Relaxed structures: F-43m SiGe(110) on Pnma CaTiO3(100)

2 cells of SiGe(110) on 1 of CaTiO3(100), with [001] along [001]; the film is strained by −2.6% and −3.0% in the plane and +2.0% along its normal. The learned potential PET-MAD placed the film on the substrate, for up to three pairs of terminations. DFT then relaxed up to 6 Å on each side of the interface, with the rest of the substrate held and the rest of the film rigid, and the same atoms of each slab alone.

The interface (Ca14Ge24H4O42Si24Ti14), relaxed in r2SCAN+rVV10:
122
Lattice="5.3625 0 0 0 7.62 0 0 0 56" pbc="T T F"
O 3.659 0.098 6.505
O 3.658 3.716 6.501
O 0.365 1.906 7.157
Ca 2.693 5.717 7.261
O 5.293 5.716 7.382
Ti 5.133 0.077 7.454
Ti 5.133 3.736 7.452
Ca 2.589 1.908 7.577
O 1.648 4.031 8.523
O 1.648 7.401 8.523
O 4.328 0.264 9.076
O 4.329 3.547 9.076
Ca 0.031 5.715 9.909
O 2.291 1.906 10.052
Ti 2.605 3.816 10.113
Ti 2.604 7.617 10.113
O 3.076 5.715 10.209
Ca 5.276 1.905 10.436
O 1.119 4.124 11.28
O 1.119 7.306 11.28
O 3.803 0.304 11.724
O 3.803 3.506 11.724
Ca 2.637 5.715 12.642
O 0.408 1.905 12.768
Ti 0 0 12.867
Ti 0 3.81 12.867
O 4.954 5.715 12.966
Ca 2.725 1.905 13.091
O 1.559 4.114 14.009
O 1.559 7.316 14.009
O 4.24 0.304 14.446
O 4.24 3.506 14.446
Ca 0.044 5.715 15.364
O 2.273 1.905 15.49
Ti 2.681 0 15.589
Ti 2.681 3.81 15.589
O 3.089 5.715 15.688
Ca 5.319 1.905 15.814
O 1.122 4.114 16.731
O 1.122 7.316 16.731
O 3.803 0.304 17.168
O 3.803 3.506 17.168
Ca 2.637 5.715 18.086
O 0.408 1.905 18.212
Ti 0 0 18.311
Ti 0 3.81 18.311
O 4.954 5.715 18.41
Ca 2.725 1.905 18.536
O 1.57 4.082 19.456
O 1.57 7.348 19.456
O 4.251 0.251 19.939
O 4.251 3.559 19.94
Ca 0.021 5.714 20.768
O 2.384 1.905 20.921
Ca 0.109 1.904 21.025
Ti 2.703 3.819 21.045
Ti 2.704 7.608 21.045
O 3.025 5.715 21.179
O 0.978 4.014 22.034
O 0.977 7.417 22.033
O 3.514 0.219 22.843
O 3.514 3.59 22.844
O 0.215 1.905 23.364
Ti 5.281 3.821 23.503
O 5.011 5.715 23.46
Ti 5.28 7.6 23.502
Ca 2.587 5.713 23.761
Ca 2.428 1.903 24.08
O 1.28 3.92 24.918
O 1.28 7.506 24.917
Ge 4.455 1.901 26.285
Ge 4.288 5.711 26.316
Si 0.446 3.874 26.421
Si 0.446 7.55 26.42
Si 3.247 1.901 28.325
Ge 1.852 3.811 28.365
Si 3.241 5.711 28.412
Ge 1.852 7.61 28.365
Si 0.534 0.008 30.35
Ge 4.495 1.9 30.366
Si 0.534 3.793 30.35
Ge 4.532 5.71 30.4
Si 3.205 1.9 32.359
Ge 1.828 3.805 32.359
Si 3.205 5.71 32.359
Ge 1.828 7.615 32.359
Ge 4.509 1.9 34.354
Si 0.524 3.805 34.354
Ge 4.509 5.71 34.354
Si 0.524 7.615 34.354
Si 3.205 1.9 36.348
Ge 1.828 3.805 36.348
Si 3.205 5.71 36.348
Ge 1.828 7.615 36.348
Ge 4.509 1.9 38.342
Si 0.524 3.805 38.342
Ge 4.509 5.71 38.342
Si 0.524 7.615 38.342
Si 3.205 1.9 40.336
Ge 1.828 3.805 40.336
Si 3.205 5.71 40.336
Ge 1.828 7.615 40.336
Ge 4.509 1.9 42.33
Si 0.524 3.805 42.331
Ge 4.509 5.71 42.33
Si 0.524 7.615 42.331
Si 3.205 1.902 44.321
Ge 1.827 3.806 44.319
Si 3.205 5.712 44.321
Ge 1.827 7.616 44.319
Ge 4.506 1.903 46.311
Si 0.529 3.809 46.314
Ge 4.506 5.713 46.311
Si 0.529 7.619 46.314
Ge 1.841 0.002 48.29
Si 3.207 1.907 48.302
Ge 1.841 3.812 48.29
Si 3.207 5.717 48.302
H 0.895 0.004 49.501
H 4.139 1.908 49.466
H 0.895 3.814 49.501
H 4.139 5.718 49.466

The strained slab of F-43m SiGe(110) alone (Ge24H4Si24), relaxed in r2SCAN+rVV10:
52
Lattice="5.3625 0 0 0 7.62 0 0 0 38.4" pbc="T T F"
Ge 4.259 1.902 7.453
Ge 4.259 5.712 7.452
Si 0.09 3.807 8.262
Si 0.09 7.617 8.262
Si 3.28 1.897 9.724
Si 3.28 5.707 9.724
Ge 1.865 3.803 9.82
Ge 1.865 7.612 9.82
Ge 4.533 1.897 11.777
Si 0.56 3.802 11.829
Ge 4.533 5.707 11.777
Si 0.56 7.612 11.829
Si 3.253 1.895 13.802
Ge 1.875 3.8 13.802
Si 3.253 5.705 13.802
Ge 1.875 7.61 13.802
Ge 4.556 1.895 15.796
Si 0.571 3.8 15.796
Ge 4.556 5.705 15.796
Si 0.571 7.61 15.796
Si 3.253 1.895 17.791
Ge 1.875 3.8 17.791
Si 3.253 5.705 17.791
Ge 1.875 7.61 17.791
Ge 4.556 1.895 19.785
Si 0.571 3.8 19.785
Ge 4.556 5.705 19.785
Si 0.571 7.61 19.785
Si 3.253 1.895 21.779
Ge 1.875 3.8 21.779
Si 3.253 5.705 21.779
Ge 1.875 7.61 21.779
Ge 4.556 1.895 23.773
Si 0.571 3.8 23.773
Ge 4.556 5.705 23.773
Si 0.571 7.61 23.773
Si 3.252 1.897 25.763
Ge 1.874 3.802 25.761
Si 3.252 5.707 25.763
Ge 1.874 7.612 25.761
Ge 4.553 1.899 27.754
Si 0.576 3.804 27.757
Ge 4.553 5.709 27.754
Si 0.576 7.614 27.757
Si 3.254 1.902 29.744
Ge 1.889 3.807 29.733
Si 3.254 5.712 29.744
Ge 1.889 7.617 29.733
H 0.942 0 30.943
H 4.187 1.903 30.908
H 0.942 3.81 30.943
H 4.187 5.713 30.908
